Relaxed point defects in SiC (P63mc)

Each is one defect in a periodic cell, named by the atoms that it adds and removes. Nearby atoms may have rearranged, and its site needn't be the most stable one. Unless it was free, the lattice is the bulk crystal's, which may come from another functional.

One C vacancy (C31Si32, charge -4), relaxed in r2SCAN:
63
Lattice="7.6885 2.6634 -5.048 -1.5377 7.9901 -5.048 7.6885 2.6634 5.048" pbc="T T T"
C 4.6 9.762 -8.207
C 7.7 9.756 -8.206
Si 3.09 8.9 -7.58
Si 6.152 8.909 -7.592
C 4.617 6.215 -5.683
C 7.689 6.229 -5.687
C 3.085 8.877 -5.679
C 6.152 8.889 -5.685
C 9.234 8.877 -5.682
C 10.77 11.537 -5.681
Si 3.079 7.103 -5.051
Si 4.616 9.788 -5.05
Si 7.695 9.785 -5.061
Si 10.767 9.765 -5.054
Si 4.622 4.426 -5.036
Si 0.003 7.118 -5.034
Si 6.169 7.104 -5.036
Si 9.214 7.096 -5.036
Si 12.302 12.447 -5.036
Si 7.695 4.438 -4.744
C 4.601 4.438 -3.158
C 10.782 4.437 -3.159
C 3.077 7.104 -3.154
C 6.148 7.116 -3.159
C 9.225 7.118 -3.159
C 12.296 7.114 -3.15
C 7.688 9.764 -3.156
C 10.754 9.773 -3.152
C 1.543 4.431 -3.149
C 4.625 9.769 -3.148
C 13.829 9.768 -3.15
Si 6.427 3.706 -2.596
Si 8.942 3.717 -2.602
Si 7.696 5.899 -2.596
Si 0 3.549 -2.505
Si 3.096 3.558 -2.531
Si 1.525 6.226 -2.535
Si 4.641 6.201 -2.549
Si 10.739 6.202 -2.544
Si 3.062 8.887 -2.534
Si 6.158 8.858 -2.531
Si 9.215 8.857 -2.533
Si 12.297 8.883 -2.53
C 1.554 0.881 -0.642
C 3.074 3.549 -0.633
C 6.139 3.547 -0.604
C 9.238 3.547 -0.608
C 4.62 6.213 -0.636
C 7.688 6.229 -0.604
C 10.757 6.211 -0.636
C 13.829 6.211 -0.639
C 6.153 8.883 -0.632
C 9.233 8.875 -0.631
Si 3.066 1.768 0.014
Si 4.624 4.425 -0.006
Si 7.689 4.44 -0.013
Si 10.752 4.426 -0.013
Si 6.171 7.103 -0.007
Si 9.21 7.093 -0.003
C 7.688 4.441 1.903
C 10.767 4.444 1.892
Si 6.154 3.556 2.543
Si 9.223 3.556 2.542

One C vacancy (C31Si32, charge +2), relaxed in r2SCAN:
63
Lattice="7.6885 2.6634 -5.048 -1.5377 7.9901 -5.048 7.6885 2.6634 5.048" pbc="T T T"
C 4.628 9.769 -8.208
C 7.674 9.773 -8.205
Si 3.062 8.877 -7.562
Si 6.153 8.867 -7.562
C 4.614 6.217 -5.675
C 7.691 6.222 -5.665
C 3.074 8.88 -5.674
C 6.152 8.872 -5.674
C 9.225 8.879 -5.674
C 10.764 11.544 -5.674
Si 7.691 4.439 -5.235
Si 4.609 4.451 -5.053
Si 6.14 7.103 -5.053
Si 9.238 7.109 -5.055
Si 12.304 12.418 -5.055
Si 3.076 7.104 -5.047
Si 4.616 9.75 -5.047
Si 7.685 9.751 -5.044
Si 10.762 9.769 -5.048
C 1.543 4.452 -3.153
C 4.624 4.452 -3.159
C 10.753 4.451 -3.157
C 3.075 7.105 -3.151
C 6.147 7.09 -3.159
C 9.233 7.091 -3.16
C 12.302 7.106 -3.152
C 4.607 9.758 -3.153
C 7.685 9.766 -3.151
C 10.769 9.765 -3.153
C 13.838 9.766 -3.152
Si 3.074 3.549 -2.515
Si 6.063 3.501 -2.484
Si 9.32 3.5 -2.482
Si 1.551 6.217 -2.516
Si 4.605 6.222 -2.513
Si 10.776 6.221 -2.514
Si 7.69 6.32 -2.483
Si 3.082 8.869 -2.516
Si 6.154 8.884 -2.516
Si 9.222 8.893 -2.514
Si 12.303 8.879 -2.52
C 1.547 0.884 -0.615
C 3.081 3.554 -0.626
C 6.158 3.554 -0.626
C 9.224 3.555 -0.626
C 4.611 6.217 -0.626
C 7.692 6.211 -0.626
C 10.771 6.219 -0.625
C 13.835 6.211 -0.617
C 6.153 8.875 -0.627
C 9.225 8.881 -0.626
Si 3.086 1.785 -0.002
Si 7.691 4.44 -0.002
Si 4.607 4.453 0.005
Si 10.777 4.452 0.005
Si 6.137 7.104 0.005
Si 9.243 7.111 0.002
Si 7.687 9.754 -0.002
C 7.689 4.44 1.89
C 10.764 4.446 1.898
Si 6.149 3.551 2.502
Si 9.227 3.553 2.503
Si 7.69 6.218 2.502

One C vacancy (C31Si32, charge -2), loosely relaxed in r2SCAN:
63
Lattice="7.6885 2.6634 -5.048 -1.5377 7.9901 -5.048 7.6885 2.6634 5.048" pbc="T T T"
C 4.636 9.856 -8.186
C 7.67 9.85 -8.192
Si 3.088 8.917 -7.563
Si 6.153 8.929 -7.575
C 7.686 6.295 -5.765
C 4.611 6.22 -5.689
C 3.08 8.873 -5.672
C 6.152 8.895 -5.675
C 9.239 8.888 -5.681
C 10.789 11.556 -5.66
Si 3.07 7.097 -5.054
Si 4.605 4.442 -5.044
Si 7.688 4.568 -5.008
Si -0.006 7.13 -5.042
Si 6.155 7.109 -5.048
Si 9.22 7.108 -5.047
Si 4.612 9.759 -5.022
Si 7.705 9.759 -5.031
Si 10.775 9.775 -5.049
Si 12.329 12.463 -5.037
C 4.528 4.446 -3.157
C 1.506 4.465 -3.186
C 6.164 7.027 -3.179
C 9.221 7.042 -3.181
C 3.067 7.116 -3.154
C 10.761 9.78 -3.152
C 13.826 9.8 -3.18
C 10.849 4.451 -3.149
C 12.313 7.12 -3.139
C 4.658 9.748 -3.128
C 7.693 9.747 -3.14
Si 7.665 5.593 -2.701
Si 3.036 3.567 -2.528
Si 9.243 3.705 -2.452
Si 4.613 6.211 -2.549
Si 10.762 6.221 -2.542
Si 1.519 6.252 -2.532
Si 6.187 8.805 -2.529
Si 9.207 8.82 -2.533
Si 3.109 8.882 -2.514
Si 12.306 8.895 -2.533
Si 6.135 3.721 -2.447
C 7.684 6.147 -0.665
C 1.537 0.911 -0.618
C 6.115 3.528 -0.552
C 9.268 3.53 -0.553
C 3.067 3.553 -0.635
C 4.611 6.212 -0.641
C 10.763 6.21 -0.639
C 13.847 6.24 -0.62
C 6.165 8.874 -0.628
C 9.216 8.873 -0.632
Si 3.08 1.781 0.013
Si 4.602 4.439 0.016
Si 7.69 4.42 0.017
Si 10.777 4.441 0.021
Si 6.175 7.077 -0.044
Si 9.193 7.073 -0.048
C 7.694 4.443 1.911
C 10.76 4.451 1.913
Si 9.222 3.548 2.539
Si 6.168 3.554 2.538
Si 7.674 6.247 2.487

One C vacancy (C31Si32, charge -3, atomic moments summing to 0.4 μB), loosely relaxed in r2SCAN:
63
Lattice="7.6885 2.6634 -5.048 -1.5377 7.9901 -5.048 7.6885 2.6634 5.048" pbc="T T T"
C 4.62 9.811 -8.201
C 7.687 9.8 -8.203
Si 3.091 8.913 -7.574
Si 6.153 8.92 -7.585
C 4.615 6.216 -5.686
C 7.688 6.24 -5.711
C 3.084 8.874 -5.678
C 6.154 8.888 -5.682
C 9.236 8.877 -5.68
C 10.776 11.542 -5.673
Si 3.077 7.099 -5.053
Si 10.77 9.767 -5.051
Si 4.613 4.433 -5.041
Si 0 7.12 -5.041
Si 6.164 7.103 -5.039
Si 9.215 7.095 -5.038
Si 4.616 9.775 -5.043
Si 7.7 9.771 -5.05
Si 12.312 12.451 -5.039
Si 7.691 4.467 -4.886
C 1.526 4.447 -3.157
C 4.571 4.441 -3.159
C 10.807 4.441 -3.158
C 3.073 7.11 -3.154
C 6.154 7.084 -3.166
C 9.213 7.075 -3.163
C 7.69 9.755 -3.152
C 10.757 9.776 -3.152
C 13.829 9.783 -3.158
C 12.3 7.116 -3.149
C 4.636 9.761 -3.145
Si 7.669 5.791 -2.59
Si -0.006 3.559 -2.525
Si 3.072 3.561 -2.529
Si 6.295 3.746 -2.532
Si 9.09 3.721 -2.536
Si 1.522 6.24 -2.532
Si 4.629 6.208 -2.549
Si 10.748 6.208 -2.541
Si 6.168 8.84 -2.533
Si 9.21 8.839 -2.532
Si 3.081 8.884 -2.526
Si 12.301 8.888 -2.531
C 1.551 0.888 -0.641
C 6.134 3.54 -0.589
C 9.25 3.536 -0.587
C 3.073 3.551 -0.633
C 4.617 6.212 -0.638
C 7.687 6.206 -0.613
C 10.759 6.21 -0.636
C 13.83 6.217 -0.64
C 6.157 8.879 -0.633
C 9.227 8.873 -0.631
Si 3.074 1.772 0.008
Si 4.618 4.431 0
Si 7.692 4.434 0.001
Si 10.762 4.431 -0.001
Si 6.17 7.096 -0.017
Si 9.206 7.089 -0.013
C 7.69 4.44 1.906
C 10.765 4.447 1.897
Si 9.225 3.549 2.534
Si 6.157 3.553 2.534

One C vacancy (C31Si32, charge -1, atomic moments summing to 0.5 μB), loosely relaxed in r2SCAN:
63
Lattice="7.6885 2.6634 -5.048 -1.5377 7.9901 -5.048 7.6885 2.6634 5.048" pbc="T T T"
C 4.635 9.819 -8.191
C 7.668 9.821 -8.193
Si 3.078 8.899 -7.558
Si 6.153 8.901 -7.576
C 7.688 6.315 -5.782
C 4.613 6.219 -5.689
C 3.073 8.875 -5.667
C 6.147 8.896 -5.675
C 9.24 8.892 -5.682
C 10.784 11.557 -5.661
Si 3.071 7.097 -5.054
Si 6.153 7.115 -5.065
Si 9.224 7.114 -5.068
Si 4.617 4.444 -5.044
Si 7.682 4.6 -5.03
Si -0.01 7.13 -5.043
Si 4.607 9.757 -5.023
Si 7.701 9.756 -5.029
Si 10.774 9.776 -5.05
Si 12.326 12.459 -5.043
C 4.593 4.441 -3.151
C 1.531 4.461 -3.188
C 6.165 7.037 -3.181
C 9.213 7.037 -3.181
C 3.072 7.111 -3.154
C 10.758 9.767 -3.153
C 13.829 9.785 -3.187
C 10.789 4.439 -3.142
C 12.305 7.108 -3.14
C 4.634 9.748 -3.13
C 7.687 9.755 -3.138
Si 7.688 5.812 -2.711
Si 3.066 3.56 -2.526
Si 1.529 6.24 -2.533
Si 4.616 6.209 -2.542
Si 10.764 6.209 -2.531
Si 6.178 8.825 -2.523
Si 9.201 8.835 -2.524
Si 3.088 8.877 -2.512
Si 12.305 8.885 -2.534
Si 6.16 3.623 -2.43
Si 9.22 3.621 -2.423
C 7.687 6.158 -0.68
C 1.526 0.917 -0.608
C 6.124 3.534 -0.554
C 3.073 3.555 -0.633
C 4.611 6.212 -0.641
C 10.769 6.213 -0.632
C 13.853 6.244 -0.615
C 6.161 8.876 -0.629
C 9.215 8.877 -0.631
C 9.263 3.532 -0.548
Si 3.069 1.781 0.015
Si 4.602 4.443 0.017
Si 7.693 4.427 0.017
Si 10.779 4.443 0.025
Si 6.167 7.083 -0.043
Si 9.206 7.082 -0.044
C 7.691 4.446 1.906
C 10.763 4.447 1.916
Si 6.166 3.555 2.539
Si 9.218 3.555 2.543
Si 7.684 6.246 2.476

One Si vacancy (C32Si31, charge -4), relaxed in r2SCAN:
63
Lattice="7.6885 2.6634 -5.048 -1.5377 7.9901 -5.048 7.6885 2.6634 5.048" pbc="T T T"
C 4.611 9.771 -8.205
C 7.691 9.762 -8.201
Si 3.077 8.892 -7.563
Si 6.148 8.886 -7.57
C 4.61 6.216 -5.678
C 7.682 6.407 -5.748
C 3.108 8.886 -5.669
C 6.136 8.911 -5.673
C 9.255 8.886 -5.668
C 10.77 11.512 -5.668
Si 0.003 7.148 -5.069
Si 3.075 7.102 -5.06
Si 6.192 7.087 -5.072
Si 9.178 7.073 -5.07
Si 7.698 9.758 -5.05
Si 12.301 12.485 -5.069
Si 4.617 9.78 -5.043
Si 10.764 9.765 -5.048
C 1.543 4.437 -3.16
C 4.609 4.441 -3.157
C 10.768 4.439 -3.152
C 3.072 7.105 -3.156
C 6.147 7.105 -3.157
C 9.221 7.101 -3.157
C 12.288 7.116 -3.162
C 4.618 9.762 -3.16
C 7.683 9.753 -3.162
C 13.82 9.772 -3.162
C 10.754 9.77 -3.146
C 7.691 4.438 -2.966
Si -0.004 3.552 -2.468
Si 3.076 3.553 -2.527
Si 6.193 3.579 -2.542
Si 9.186 3.574 -2.538
Si 1.531 6.207 -2.517
Si 4.619 6.211 -2.54
Si 7.686 6.165 -2.542
Si 10.757 6.213 -2.522
Si 3.078 8.888 -2.517
Si 6.149 8.877 -2.526
Si 9.214 8.869 -2.515
Si 12.3 8.879 -2.521
C 1.713 0.787 -0.698
C 13.67 6.124 -0.7
C 9.254 3.535 -0.61
C 3.072 3.55 -0.63
C 6.119 3.551 -0.613
C 4.614 6.214 -0.636
C 7.673 6.242 -0.613
C 10.728 6.21 -0.625
C 9.235 8.846 -0.62
C 6.149 8.881 -0.629
Si 3.037 1.75 -0.02
Si 4.602 4.434 0.001
Si 7.684 4.442 -0.02
Si 10.775 4.435 -0.001
Si 6.148 7.114 0.001
Si 9.215 7.091 0.005
Si 12.335 7.073 -0.024
C 7.686 4.44 1.887
C 10.771 4.45 1.887
Si 6.148 3.554 2.58
Si 9.226 3.55 2.58

One interstitial C atom (C33Si32, charge +2), loosely relaxed in r2SCAN:
65
Lattice="7.6885 2.6634 -5.048 -1.5377 7.9901 -5.048 7.6885 2.6634 5.048" pbc="T T T"
C 4.593 9.732 -8.215
C 7.698 9.776 -8.188
Si 6.152 8.887 -7.554
C 4.611 6.21 -5.67
C 7.677 6.213 -5.694
C 3.073 8.87 -5.682
C 6.155 8.872 -5.669
C 9.225 8.864 -5.673
C 10.762 11.527 -5.682
Si 7.618 4.402 -5.357
Si 6.145 7.095 -5.051
Si 9.223 7.096 -5.053
Si 4.615 9.745 -5.057
Si 12.286 12.414 -5.073
Si 0.001 7.105 -5.045
Si 3.079 7.102 -5.041
Si 7.694 9.727 -5.017
Si 10.759 9.756 -5.047
C 7.291 4.245 -3.49
C 4.548 4.441 -3.168
C 10.843 4.447 -3.161
C 12.293 7.118 -3.171
C 9.263 7.153 -3.156
C 4.632 9.756 -3.177
C 10.77 9.769 -3.156
C 1.523 4.441 -3.144
C 3.084 7.097 -3.147
C 6.162 7.097 -3.142
C 7.694 9.754 -3.137
C 13.823 9.787 -3.141
C 8.206 4.714 -2.741
Si 5.915 3.428 -2.488
Si 3.029 3.542 -2.512
Si 1.554 6.198 -2.514
Si 4.613 6.212 -2.511
Si 10.782 6.227 -2.52
Si 3.132 8.864 -2.526
Si 6.151 8.895 -2.516
Si 9.253 8.918 -2.512
Si 12.3 8.885 -2.52
Si 10.748 11.512 -2.52
Si 9.512 3.446 -2.386
Si 7.736 6.495 -2.388
C 13.767 6.173 -0.725
C 1.531 0.882 -0.641
C 3.067 3.545 -0.622
C 6.142 3.547 -0.646
C 9.257 3.524 -0.558
C 4.613 6.214 -0.627
C 10.743 6.206 -0.63
C 7.68 6.25 -0.561
C 6.15 8.883 -0.619
C 9.23 8.884 -0.618
Si 3.08 1.772 -0.011
Si 4.595 4.45 -0.001
Si 7.687 4.438 -0.004
Si 10.789 4.446 0.027
Si 6.119 7.121 0.031
Si 9.242 7.12 0.026
Si 12.273 7.098 -0.029
C 7.675 4.438 1.889
C 10.764 4.44 1.907
Si 6.115 3.534 2.457
Si 9.229 3.541 2.496
Si 7.668 6.231 2.496

One interstitial C atom (C33Si32, charge +4), loosely relaxed in r2SCAN:
65
Lattice="7.6885 2.6634 -5.048 -1.5377 7.9901 -5.048 7.6885 2.6634 5.048" pbc="T T T"
C 4.856 9.903 -8.231
C 7.444 9.909 -8.232
Si 6.154 8.682 -7.456
C 4.613 6.214 -5.665
C 7.687 6.209 -5.66
C 3.09 8.886 -5.676
C 9.223 8.881 -5.673
C 10.77 11.547 -5.66
C 6.158 8.854 -5.636
Si 7.695 4.423 -5.177
Si 12.32 12.435 -5.177
Si 3.083 7.099 -5.047
Si 6.146 7.07 -5.024
Si 9.223 7.091 -5.044
Si 4.615 9.762 -5.032
Si 7.7 9.76 -5.031
Si 10.774 9.777 -5.044
C 7.687 2.666 -3.238
C 7.692 4.162 -3.183
C 1.501 4.456 -3.153
C 4.557 4.474 -3.157
C 10.816 4.472 -3.158
C 3.044 7.128 -3.153
C 9.226 7.083 -3.151
C 13.839 9.707 -3.159
C 4.628 9.756 -3.151
C 7.701 9.76 -3.151
C 10.783 9.778 -3.151
C 6.146 7.067 -3.144
C 12.299 7.105 -3.138
Si 3.048 3.57 -2.501
Si 1.62 6.169 -2.474
Si 4.585 6.232 -2.501
Si 10.784 6.233 -2.504
Si 7.689 6.311 -2.47
Si 3.104 8.894 -2.518
Si 6.165 8.869 -2.544
Si 9.226 8.88 -2.52
Si 12.298 8.853 -2.504
Si 10.683 11.496 -2.472
Si 9.4 3.648 -2.407
Si 5.979 3.653 -2.403
C 1.562 0.892 -0.648
C 3.072 3.561 -0.619
C 6.138 3.561 -0.586
C 9.252 3.559 -0.587
C 4.605 6.215 -0.619
C 7.692 6.2 -0.627
C 10.765 6.218 -0.617
C 13.833 6.221 -0.648
C 6.16 8.858 -0.649
C 9.236 8.875 -0.616
Si 7.688 9.767 -0.128
Si 3.084 1.795 -0.006
Si 7.695 4.441 0.016
Si 4.589 4.455 0.036
Si 10.791 4.463 0.024
Si 6.14 7.089 -0.007
Si 9.235 7.101 0.001
Si 12.293 7.109 -0.009
C 7.706 4.433 1.897
C 10.793 4.464 1.904
Si 9.243 3.546 2.505
Si 6.151 3.553 2.501
Si 7.69 6.184 2.53

One interstitial C atom (C33Si32, charge -2), relaxed in r2SCAN:
65
Lattice="7.6885 2.6634 -5.048 -1.5377 7.9901 -5.048 7.6885 2.6634 5.048" pbc="T T T"
C 6.906 10.001 -8.343
C 4.408 9.756 -8.203
Si 5.908 8.846 -7.547
C 4.59 6.208 -5.689
C 7.669 6.225 -5.696
C 3.023 8.868 -5.671
C 6.091 8.855 -5.67
C 9.233 8.856 -5.676
C 10.732 11.535 -5.697
Si 6.127 7.093 -5.053
Si 9.217 7.092 -5.058
Si 7.66 9.758 -5.105
Si 10.754 9.769 -5.056
Si 7.671 4.444 -5.038
Si 3.026 7.09 -5.035
Si -0.033 7.173 -4.994
Si 4.568 9.764 -5.046
Si 12.29 12.418 -5.042
C 0.732 7.348 -3.299
C 1.54 4.43 -3.16
C 4.609 4.44 -3.155
C 7.655 4.549 -3.162
C 10.757 4.55 -3.156
C 3.233 7.1 -3.155
C 6.173 7.131 -3.168
C 9.219 7.126 -3.17
C 12.288 7.13 -3.164
C 4.578 9.791 -3.159
C 7.654 9.778 -3.19
C 10.732 9.767 -3.161
C 13.795 9.761 -3.158
Si 6.166 3.536 -2.551
Si 9.203 3.554 -2.576
Si 3.067 3.536 -2.54
Si 1.733 6.189 -2.504
Si 4.687 6.217 -2.529
Si 7.687 6.266 -2.535
Si 10.758 6.265 -2.534
Si 3.025 8.878 -2.545
Si 6.114 8.887 -2.544
Si 9.195 8.879 -2.544
Si 12.274 8.875 -2.531
Si 10.643 11.534 -2.524
C 1.505 0.927 -0.671
C 9.198 3.542 -0.67
C 6.124 8.866 -0.677
C 9.195 8.863 -0.678
C 3.068 3.55 -0.646
C 6.135 3.543 -0.645
C 4.616 6.211 -0.632
C 7.675 6.224 -0.631
C 10.748 6.223 -0.635
C 13.822 6.214 -0.63
Si 3.036 1.772 0.019
Si 4.6 4.44 -0.013
Si 7.668 4.439 -0.027
Si 10.732 4.432 -0.032
Si 6.138 7.125 -0.01
Si 9.209 7.122 -0.013
Si 12.285 7.103 0
C 10.684 4.435 1.867
C 7.644 4.462 1.872
Si 6.122 3.569 2.516
Si 9.168 3.567 2.503
Si 7.665 6.244 2.512

One interstitial C atom (C33Si32, charge -4), loosely relaxed in r2SCAN:
65
Lattice="7.6885 2.6634 -5.048 -1.5377 7.9901 -5.048 7.6885 2.6634 5.048" pbc="T T T"
C 6.154 10.652 -8.744
C 4.3 9.601 -8.11
Si 6.151 9.039 -7.696
C 4.617 6.223 -5.693
C 7.699 6.216 -5.69
C 6.148 8.904 -5.734
C 10.768 11.533 -5.689
C 3.032 8.842 -5.642
C 9.284 8.846 -5.644
Si 6.174 7.129 -5.096
Si 4.604 9.767 -5.103
Si 7.692 9.764 -5.103
Si 3.063 7.079 -5.031
Si 9.231 7.081 -5.042
Si 10.786 9.774 -5.042
Si 7.678 4.359 -4.902
Si -0.092 7.157 -4.887
Si 12.372 12.484 -4.898
C 4.666 4.41 -3.182
C 10.724 4.418 -3.165
C 12.28 7.115 -3.186
C 6.15 7.198 -3.19
C 9.251 7.157 -3.151
C 10.729 9.718 -3.15
C 4.574 9.797 -3.183
C 7.671 9.776 -3.177
C 13.837 9.81 -3.166
C 1.62 4.361 -3.144
C 7.674 4.793 -3.065
C 0.321 6.914 -3.063
C 3.183 7.071 -3.142
Si 6.295 3.467 -2.658
Si 9.083 3.469 -2.651
Si 3.138 3.481 -2.553
Si 4.704 6.196 -2.552
Si 0.006 3.578 -2.526
Si 1.727 6.105 -2.471
Si 10.739 6.202 -2.545
Si 7.692 6.418 -2.48
Si 3.055 8.861 -2.525
Si 6.113 8.922 -2.538
Si 9.214 8.885 -2.508
Si 12.3 8.906 -2.545
Si 10.589 11.437 -2.479
C 1.544 0.907 -0.672
C 6.166 3.543 -0.69
C 9.203 3.54 -0.687
C 13.808 6.234 -0.677
C 6.139 8.864 -0.671
C 3.095 3.529 -0.644
C 4.642 6.209 -0.643
C 10.76 6.208 -0.646
C 7.698 6.27 -0.595
C 9.219 8.883 -0.625
Si 7.683 4.446 -0.056
Si 3.05 1.754 0.004
Si 4.636 4.426 -0.044
Si 10.753 4.407 -0.048
Si 6.157 7.137 0.003
Si 9.24 7.125 0.016
Si 12.312 7.097 -0.024
C 10.681 4.392 1.858
C 7.642 4.458 1.863
Si 6.115 3.573 2.506
Si 9.17 3.562 2.509

One interstitial C atom (C33Si32, charge +1, atomic moments summing to 0.5 μB), loosely relaxed in r2SCAN:
65
Lattice="7.6885 2.6634 -5.048 -1.5377 7.9901 -5.048 7.6885 2.6634 5.048" pbc="T T T"
C 4.572 9.69 -8.213
C 7.689 9.789 -8.177
Si 6.146 8.883 -7.558
C 4.615 6.209 -5.669
C 7.686 6.226 -5.702
C 3.069 8.868 -5.677
C 6.157 8.872 -5.668
C 9.228 8.869 -5.674
C 10.764 11.526 -5.682
Si 7.591 4.423 -5.303
Si 9.231 7.104 -5.05
Si 4.616 9.746 -5.059
Si 12.287 12.411 -5.067
Si -0.006 7.121 -5.036
Si 3.08 7.102 -5.037
Si 6.155 7.094 -5.046
Si 7.7 9.733 -5.008
Si 10.762 9.758 -5.047
C 7.227 4.246 -3.516
C 4.541 4.424 -3.165
C 10.833 4.446 -3.151
C 12.301 7.115 -3.177
C 9.291 7.193 -3.158
C 4.635 9.753 -3.179
C 10.771 9.769 -3.154
C 1.521 4.445 -3.146
C 3.091 7.095 -3.144
C 6.177 7.097 -3.141
C 7.695 9.756 -3.127
C 13.828 9.78 -3.144
C 8.187 4.728 -2.761
Si 5.947 3.404 -2.525
Si 3.027 3.542 -2.51
Si 1.549 6.206 -2.514
Si 4.628 6.199 -2.517
Si 10.782 6.231 -2.524
Si 3.125 8.867 -2.527
Si 6.156 8.888 -2.515
Si 9.258 8.925 -2.509
Si 12.302 8.883 -2.523
Si 10.743 11.504 -2.516
Si 9.451 3.484 -2.367
Si 7.778 6.466 -2.428
C 6.15 3.539 -0.661
C 13.761 6.166 -0.734
C 1.516 0.896 -0.639
C 3.07 3.545 -0.62
C 4.618 6.212 -0.628
C 7.687 6.25 -0.576
C 10.742 6.206 -0.63
C 6.152 8.882 -0.617
C 9.228 8.892 -0.613
C 9.272 3.515 -0.532
Si 3.068 1.77 -0.001
Si 4.606 4.443 -0.01
Si 7.697 4.435 -0.018
Si 10.789 4.439 0.034
Si 6.131 7.116 0.024
Si 9.236 7.121 0.023
Si 12.277 7.091 -0.024
C 7.675 4.439 1.883
C 10.762 4.438 1.916
Si 6.12 3.532 2.457
Si 9.221 3.546 2.504
Si 7.672 6.23 2.497

One interstitial C atom (C33Si32, charge +3, atomic moments summing to 0.6 μB), relaxed in r2SCAN:
65
Lattice="7.6885 2.6634 -5.048 -1.5377 7.9901 -5.048 7.6885 2.6634 5.048" pbc="T T T"
C 4.803 9.872 -8.248
C 7.498 9.878 -8.247
Si 6.154 8.71 -7.464
Si 3.04 8.859 -7.524
C 4.613 6.214 -5.667
C 7.689 6.211 -5.669
C 3.089 8.884 -5.668
C 9.223 8.882 -5.662
C 10.769 11.545 -5.669
C 6.157 8.861 -5.638
Si 7.695 4.427 -5.136
Si 12.317 12.432 -5.136
Si 3.078 7.098 -5.047
Si 6.15 7.069 -5.028
Si 9.222 7.091 -5.043
Si 4.614 9.76 -5.028
Si 7.699 9.761 -5.027
Si 10.772 9.778 -5.043
C 7.689 2.665 -3.29
C 7.693 4.224 -3.2
C 1.502 4.464 -3.151
C 4.567 4.468 -3.157
C 10.806 4.465 -3.158
C 3.037 7.123 -3.151
C 13.839 9.719 -3.158
C 6.149 7.064 -3.144
C 9.222 7.08 -3.149
C 12.302 7.104 -3.142
C 4.629 9.755 -3.147
C 7.699 9.761 -3.147
C 10.783 9.784 -3.148
Si 3.049 3.573 -2.507
Si 1.573 6.196 -2.474
Si 4.583 6.23 -2.507
Si 10.78 6.23 -2.509
Si 7.689 6.257 -2.476
Si 3.098 8.89 -2.517
Si 6.167 8.864 -2.533
Si 9.228 8.879 -2.517
Si 12.298 8.859 -2.509
Si 6.003 3.638 -2.415
Si 9.375 3.635 -2.416
C 1.559 0.891 -0.644
C 3.072 3.56 -0.622
C 6.143 3.558 -0.59
C 9.246 3.557 -0.591
C 4.606 6.216 -0.622
C 7.691 6.202 -0.62
C 10.766 6.217 -0.619
C 13.835 6.219 -0.645
C 6.16 8.861 -0.644
C 9.236 8.874 -0.623
Si 7.69 9.767 -0.088
Si 3.08 1.79 -0.008
Si 7.695 4.444 0.021
Si 4.59 4.454 0.028
Si 10.793 4.459 0.02
Si 6.142 7.094 -0.008
Si 9.233 7.105 0.001
Si 12.299 7.106 -0.011
C 7.707 4.434 1.901
C 10.798 4.463 1.904
Si 9.248 3.547 2.515
Si 6.155 3.551 2.512
Si 7.691 6.192 2.531

One interstitial C atom (C33Si32, charge -1, atomic moments summing to 0.5 μB), loosely relaxed in r2SCAN:
65
Lattice="7.6885 2.6634 -5.048 -1.5377 7.9901 -5.048 7.6885 2.6634 5.048" pbc="T T T"
C 6.943 9.956 -8.371
C 4.416 9.759 -8.199
Si 5.891 8.832 -7.533
C 4.591 6.211 -5.686
C 7.667 6.229 -5.69
C 3.028 8.871 -5.672
C 6.093 8.864 -5.666
C 9.233 8.863 -5.667
C 10.737 11.539 -5.692
Si 7.665 4.446 -5.051
Si 6.127 7.096 -5.05
Si 9.216 7.093 -5.053
Si -0.03 7.19 -5.062
Si 7.662 9.762 -5.098
Si 3.037 7.095 -5.036
Si 4.568 9.77 -5.044
Si 10.757 9.773 -5.048
Si 12.285 12.424 -5.043
C 0.692 7.306 -3.317
C 1.537 4.437 -3.16
C 4.599 4.445 -3.158
C 7.648 4.515 -3.163
C 10.765 4.521 -3.159
C 6.176 7.121 -3.165
C 9.219 7.114 -3.165
C 12.284 7.121 -3.162
C 4.586 9.79 -3.159
C 7.657 9.78 -3.187
C 10.733 9.767 -3.157
C 13.794 9.763 -3.158
C 3.223 7.103 -3.15
Si 9.209 3.609 -2.576
Si 3.063 3.539 -2.538
Si 6.13 3.543 -2.544
Si -0.024 3.582 -2.532
Si 1.748 6.176 -2.485
Si 4.683 6.218 -2.524
Si 7.686 6.254 -2.528
Si 10.759 6.255 -2.529
Si 3.055 8.882 -2.537
Si 6.122 8.885 -2.547
Si 9.197 8.877 -2.546
Si 12.271 8.871 -2.529
Si 10.645 11.535 -2.524
C 1.506 0.941 -0.679
C 9.198 3.545 -0.677
C 6.126 8.87 -0.672
C 9.196 8.87 -0.67
C 6.129 3.548 -0.644
C 3.067 3.554 -0.643
C 4.613 6.216 -0.629
C 7.675 6.222 -0.628
C 10.745 6.222 -0.634
C 13.821 6.216 -0.631
Si 3.042 1.777 0.005
Si 4.597 4.444 -0.01
Si 7.662 4.441 -0.024
Si 10.736 4.435 -0.029
Si 6.138 7.123 -0.009
Si 9.207 7.122 -0.012
Si 12.283 7.104 -0.004
C 10.687 4.44 1.866
C 7.645 4.466 1.872
Si 6.124 3.569 2.516
Si 9.17 3.574 2.493
